Relaxed crystal structures

CoNi3 (P63/mmc), relaxed in PBEsol:
{"group": "P6_3/mmc", "cell": {"a": 4.901, "c": 4.006}, "sites": [["Ni", "6h", 0.8327, 0.6654, 0.25], ["Co", "2c", "1/3", "2/3", 0.25]]}
